Relaxed point defects in AlAsZnTe (Pmn21)

Each is one defect in a periodic cell, named by the atoms that it adds and removes. Nearby atoms may have rearranged, and its site needn't be the most stable one. Unless it was free, the lattice is the bulk crystal's, which may come from another functional.

S in place of one As atom (Al12As11STe12Zn12, charge -1), loosely relaxed in r2SCAN:
48
Lattice="0 7.2584 -6.8149 0 7.2584 6.8149 12.3775 0 0" pbc="T T T"
S 11.617 8.075 -4.732
As 4.26 7.833 -4.318
As 8.155 7.84 -4.333
Te 1.997 4.529 -4.242
Zn 8.359 10.171 -3.603
Al 10.191 6.811 -3.509
Zn 4.195 10.13 -3.53
Al 6.199 6.779 -3.371
Zn 0.891 9.101 -3.281
Al 2.246 7.084 -3.13
As 10.347 6.763 -1.001
Te 4.115 2.974 -0.863
Te 8.257 3 -0.906
Te 12.357 3.012 -0.922
As 6.18 6.728 -0.892
Te 4.084 10.232 -0.854
Te 8.204 10.25 -0.937
Te 12.364 10.18 -0.938
As 2.129 6.615 -0.714
Zn 10.287 11.656 -0.196
Al 12.179 0.507 -0.082
Zn 6.184 4.433 -0.108
Zn 10.304 4.5 -0.086
Zn 1.989 11.687 -0.084
Zn 6.15 11.688 -0.11
Al 4.089 0.474 0.038
Al 8.202 0.485 0.009
Zn 2.066 4.331 0.035
Al 8.265 7.753 -0.035
Al 0.041 7.73 0.054
Al 4.133 7.736 0.117
As 8.206 7.844 2.444
Te 6.232 4.342 2.526
Te 10.443 4.304 2.512
As 12.343 7.818 2.526
Te 6.152 11.536 2.537
Te 10.314 11.556 2.457
Te 2.011 4.178 2.631
As 4.051 7.84 2.584
Al 10.231 6.754 3.336
Zn 0.049 10.139 3.26
Zn 8.248 10.117 3.263
Zn 3.993 10.184 3.302
Al 6.159 6.835 3.425
Al 1.994 6.743 3.477
As 10.196 6.683 5.807
As 6.14 6.722 5.898
As 1.968 6.747 5.972

S in place of one As atom (Al24As23STe24Zn24, charge +1), relaxed in r2SCAN:
96
Lattice="12.3775 -7.2584 0 12.3775 7.2584 0 0 -7.2584 13.6298" pbc="T T T"
Al 12.377 -6.773 0.034
Al 4.13 0.488 0.025
Al 8.248 0.48 0.026
Al 12.377 0.476 0.025
Al 16.505 0.481 0.026
Al 20.624 0.488 0.025
S 12.377 -6.74 2.506
Te 6.169 -2.982 2.52
Te 10.297 -3.014 2.521
Te 14.453 -3.013 2.52
Te 18.582 -2.982 2.52
As 4.102 0.546 2.503
As 8.249 0.529 2.504
As 12.376 0.516 2.502
As 16.504 0.529 2.504
As 20.652 0.546 2.503
Te 10.342 4.284 2.521
Te 14.409 4.285 2.522
Zn 8.219 -4.42 3.311
Zn 12.375 -4.376 3.314
Zn 16.531 -4.42 3.309
Zn 8.255 2.831 3.303
Zn 12.375 2.803 3.315
Zn 16.494 2.832 3.303
Al 10.303 -7.754 3.436
Al 14.448 -7.752 3.434
Al 6.18 -0.479 3.448
Al 10.315 -0.481 3.448
Al 14.438 -0.481 3.447
Al 18.574 -0.479 3.448
As 10.33 -7.785 5.897
As 14.422 -7.784 5.895
Te 4.117 -4.269 5.936
Te 8.247 -4.266 5.937
Te 12.375 -4.296 5.929
Te 16.504 -4.266 5.935
Te 20.632 -4.269 5.936
As 6.185 -0.528 5.918
As 10.317 -0.533 5.918
As 14.435 -0.533 5.918
As 18.568 -0.528 5.918
Te 12.375 2.98 5.941
Zn 2.054 -2.833 6.697
Zn 6.179 -2.83 6.701
Zn 10.308 -2.83 6.702
Zn 14.442 -2.831 6.701
Zn 18.57 -2.829 6.701
Zn 22.695 -2.835 6.699
Al 8.251 -6.772 6.837
Al 16.502 -6.772 6.837
Al 8.254 0.478 6.849
Al 16.499 0.478 6.849
Al 12.377 -6.789 6.861
Al 12.377 0.474 6.855
Te 10.318 -10.244 9.344
Te 14.432 -10.243 9.343
As 4.122 -6.732 9.327
As 8.256 -6.732 9.312
As 12.377 -6.728 9.324
As 16.497 -6.732 9.312
As 20.631 -6.732 9.327
Te 6.189 -2.988 9.336
Te 10.316 -2.985 9.343
Te 14.434 -2.985 9.342
Te 18.562 -2.988 9.336
As 12.377 0.53 9.333
Zn 12.375 -11.692 10.117
Zn 4.125 -4.426 10.09
Zn 8.252 -4.431 10.096
Zn 12.375 -4.427 10.101
Zn 16.498 -4.431 10.096
Zn 20.624 -4.427 10.092
Al 6.19 -7.739 10.248
Al 18.563 -7.739 10.248
Al 10.313 -7.737 10.253
Al 14.441 -7.736 10.253
Al 10.321 -0.475 10.262
Al 14.433 -0.476 10.262
Te 8.244 -11.53 12.735
Te 16.507 -11.53 12.733
As 6.185 -7.787 12.727
As 10.312 -7.786 12.729
As 14.441 -7.786 12.729
As 18.569 -7.787 12.727
Te 8.249 -4.272 12.74
Te 12.375 -4.273 12.744
Te 16.502 -4.272 12.74
Te 12.376 -11.531 12.787
As 2.054 -7.793 12.763
As 22.7 -7.792 12.764
Zn 6.183 -10.087 13.508
Zn 10.293 -10.083 13.506
Zn 14.459 -10.083 13.505
Zn 18.567 -10.087 13.508
Zn 10.311 -2.849 13.506
Zn 14.439 -2.849 13.507

S in place of one As atom (Al24As23STe24Zn24, atomic moments summing to 0.3 μB), relaxed in r2SCAN:
96
Lattice="12.3775 -7.2584 0 12.3775 7.2584 0 0 -7.2584 13.6298" pbc="T T T"
Al 12.365 -6.765 0.047
Al 4.134 0.488 0.028
Al 8.249 0.483 0.025
Al 12.372 0.481 0.022
Al 16.496 0.482 0.025
Al 20.611 0.49 0.026
S 12.356 -6.741 2.486
Te 6.165 -2.973 2.511
Te 10.306 -3.006 2.511
Te 14.438 -3.013 2.51
Te 18.584 -2.974 2.511
As 8.279 0.529 2.495
As 12.377 0.543 2.494
As 16.474 0.528 2.496
As 4.172 0.552 2.493
As 20.581 0.552 2.493
Te 10.32 4.31 2.517
Te 14.428 4.313 2.521
Zn 8.217 -4.413 3.279
Zn 12.368 -4.42 3.283
Zn 16.531 -4.414 3.279
Zn 8.263 2.832 3.283
Zn 12.374 2.844 3.284
Zn 16.485 2.832 3.281
Al 10.263 -7.684 3.387
Al 14.487 -7.678 3.395
Al 6.218 -0.459 3.425
Al 10.334 -0.469 3.426
Al 14.418 -0.473 3.426
Al 18.535 -0.46 3.425
As 10.318 -7.779 5.87
As 14.432 -7.783 5.877
Te 4.117 -4.27 5.924
Te 8.245 -4.262 5.917
Te 12.373 -4.297 5.906
Te 16.499 -4.263 5.918
Te 20.63 -4.268 5.924
As 6.188 -0.523 5.903
As 10.319 -0.53 5.904
As 14.43 -0.53 5.904
As 18.562 -0.523 5.903
Te 12.372 2.987 5.926
Zn 2.055 -2.823 6.683
Zn 6.178 -2.822 6.686
Zn 10.31 -2.829 6.684
Zn 14.433 -2.828 6.684
Zn 18.565 -2.823 6.686
Zn 22.69 -2.819 6.68
Al 8.253 -6.775 6.817
Al 12.375 -6.798 6.834
Al 16.497 -6.776 6.819
Al 8.254 0.477 6.835
Al 12.374 0.478 6.842
Al 16.496 0.477 6.835
Te 10.311 -10.237 9.331
Te 14.43 -10.24 9.333
As 4.119 -6.728 9.318
As 8.252 -6.727 9.299
As 12.374 -6.727 9.307
As 16.495 -6.727 9.3
As 20.629 -6.727 9.318
Te 6.182 -2.983 9.327
Te 10.313 -2.981 9.332
Te 14.428 -2.978 9.332
Te 18.556 -2.983 9.327
As 12.374 0.534 9.325
Zn 12.367 -11.684 10.102
Zn 4.117 -4.423 10.091
Zn 8.246 -4.426 10.09
Zn 12.37 -4.426 10.096
Zn 16.491 -4.425 10.091
Zn 20.62 -4.421 10.09
Al 6.188 -7.731 10.24
Al 10.31 -7.729 10.242
Al 14.437 -7.731 10.242
Al 18.559 -7.731 10.239
Al 10.316 -0.47 10.259
Al 14.43 -0.468 10.264
Te 8.239 -11.523 12.731
Te 16.498 -11.527 12.733
As 6.187 -7.781 12.718
As 10.309 -7.781 12.719
As 14.435 -7.782 12.719
As 18.558 -7.78 12.717
Te 8.242 -4.267 12.734
Te 12.369 -4.267 12.739
Te 16.491 -4.269 12.735
Te 12.368 -11.534 12.765
As 2.044 -7.778 12.763
As 22.695 -7.781 12.757
Zn 6.174 -10.081 13.502
Zn 10.293 -10.079 13.5
Zn 14.443 -10.08 13.5
Zn 18.558 -10.08 13.503
Zn 10.302 -2.837 13.509
Zn 14.431 -2.834 13.513

S in place of one As atom (Al12As11STe12Zn12, charge +1), relaxed in HSE06:
48
Lattice="0 7.2584 -6.8149 0 7.2584 6.8149 12.3775 0 0" pbc="T T T"
As 4.1 7.802 -4.33
As 8.245 7.798 -4.332
S 12.366 7.761 -4.33
Zn 12.364 10.13 -3.561
Zn 4.119 10.104 -3.544
Zn 8.229 10.101 -3.546
Al 2.064 6.78 -3.387
Al 6.173 6.777 -3.367
Al 10.283 6.782 -3.387
Te 4.116 2.983 -0.907
Te 8.24 2.984 -0.904
As 2.031 6.746 -0.924
As 6.174 6.729 -0.899
As 10.316 6.746 -0.925
Te 4.116 10.24 -0.889
Te 8.236 10.24 -0.892
Te 12.364 10.217 -0.916
Te 12.365 2.976 -0.827
Zn 2.079 4.439 -0.117
Zn 6.176 4.425 -0.096
Zn 10.277 4.441 -0.115
Zn 2.058 11.665 -0.099
Zn 6.176 11.692 -0.101
Zn 10.293 11.663 -0.095
Al 4.12 0.498 0.009
Al 8.229 0.497 0.008
Al 12.363 0.484 0.02
Al 12.363 7.743 0.028
Al 4.111 7.752 0.012
Al 8.239 7.752 0.012
Te 2.053 4.288 2.521
Te 6.176 4.306 2.534
Te 10.296 4.286 2.524
As 4.092 7.79 2.494
As 8.256 7.789 2.494
As 12.362 7.768 2.502
Te 1.997 11.566 2.536
Te 6.177 11.555 2.528
Te 10.35 11.566 2.54
Zn 12.364 10.049 3.323
Zn 4.097 10.11 3.251
Zn 8.253 10.106 3.255
Al 6.174 6.804 3.428
Al 2.04 6.791 3.458
Al 10.309 6.789 3.459
As 2.044 6.721 5.947
As 6.173 6.734 5.904
As 10.304 6.72 5.948

S in place of one As atom (Al12As11STe12Zn12, atomic moments summing to 0.4 μB), relaxed in HSE06:
48
Lattice="0 7.2584 -6.8149 0 7.2584 6.8149 12.3775 0 0" pbc="T T T"
As 4.126 7.805 -4.326
As 8.225 7.804 -4.316
S 12.343 7.774 -4.343
Zn 8.247 10.107 -3.556
Zn 12.362 10.101 -3.56
Zn 4.116 10.101 -3.545
Al 2.079 6.834 -3.402
Al 6.168 6.806 -3.378
Al 10.275 6.833 -3.422
Te 4.121 2.985 -0.903
Te 8.241 2.982 -0.901
Te 12.364 2.981 -0.857
As 2.049 6.731 -0.92
As 6.171 6.734 -0.9
As 10.312 6.751 -0.939
Te 4.113 10.234 -0.885
Te 8.234 10.244 -0.896
Te 12.363 10.224 -0.902
Zn 2.078 4.432 -0.099
Zn 6.179 4.432 -0.099
Zn 10.284 4.453 -0.123
Zn 2.058 11.676 -0.089
Zn 6.173 11.69 -0.09
Zn 10.291 11.672 -0.089
Al 4.116 0.499 0.022
Al 8.229 0.495 0.029
Al 12.339 0.5 0.032
Al 4.107 7.739 0.023
Al 8.242 7.749 0.004
Al 12.371 7.736 0.022
Te 2.047 4.291 2.539
Te 6.177 4.302 2.538
Te 10.313 4.295 2.52
As 4.094 7.786 2.508
As 8.245 7.791 2.486
As 12.361 7.786 2.502
Te 2.033 11.585 2.547
Te 6.175 11.569 2.541
Te 10.323 11.583 2.544
Zn 4.099 10.111 3.246
Zn 8.248 10.108 3.25
Zn 12.369 10.09 3.281
Al 6.174 6.798 3.432
Al 10.302 6.796 3.448
Al 2.031 6.796 3.466
As 6.173 6.734 5.909
As 10.296 6.727 5.938
As 2.027 6.738 5.956

S in place of one As atom (Al12As11STe12Zn12, charge -1), relaxed in HSE06:
48
Lattice="0 7.2584 -6.8149 0 7.2584 6.8149 12.3775 0 0" pbc="T T T"
S 11.597 8.106 -4.742
As 4.264 7.83 -4.325
As 8.158 7.835 -4.332
Te 2.009 4.542 -4.212
Zn 4.18 10.146 -3.572
Zn 8.365 10.171 -3.613
Al 10.198 6.83 -3.499
Al 6.202 6.791 -3.361
Zn 0.859 9.12 -3.269
Al 2.247 7.107 -3.132
As 10.352 6.748 -0.995
Te 4.122 2.958 -0.877
Te 8.247 2.974 -0.91
Te 12.358 3.007 -0.931
As 6.182 6.724 -0.886
Te 4.078 10.219 -0.86
Te 8.211 10.236 -0.934
Te 12.351 10.182 -0.915
As 2.134 6.632 -0.724
Zn 10.272 11.677 -0.173
Al 12.183 0.514 -0.086
Zn 6.187 4.416 -0.083
Zn 10.286 4.458 -0.083
Zn 6.154 11.667 -0.087
Al 4.087 0.467 0.029
Al 8.2 0.48 0.01
Zn 2.081 4.339 0.011
Al 8.272 7.744 -0.037
Zn 1.987 11.659 -0.043
Al 0.041 7.728 0.051
Al 4.138 7.739 0.115
As 8.209 7.84 2.44
Te 10.474 4.294 2.526
Te 6.237 4.357 2.545
As 12.341 7.81 2.522
Te 10.316 11.583 2.468
Te 1.983 4.191 2.628
As 4.05 7.821 2.579
Te 6.16 11.555 2.551
Zn 0.041 10.148 3.23
Zn 8.26 10.129 3.236
Al 10.231 6.746 3.329
Zn 4.007 10.177 3.254
Al 6.162 6.847 3.433
Al 1.989 6.74 3.482
As 10.197 6.7 5.799
As 6.142 6.714 5.901
As 1.966 6.729 5.977
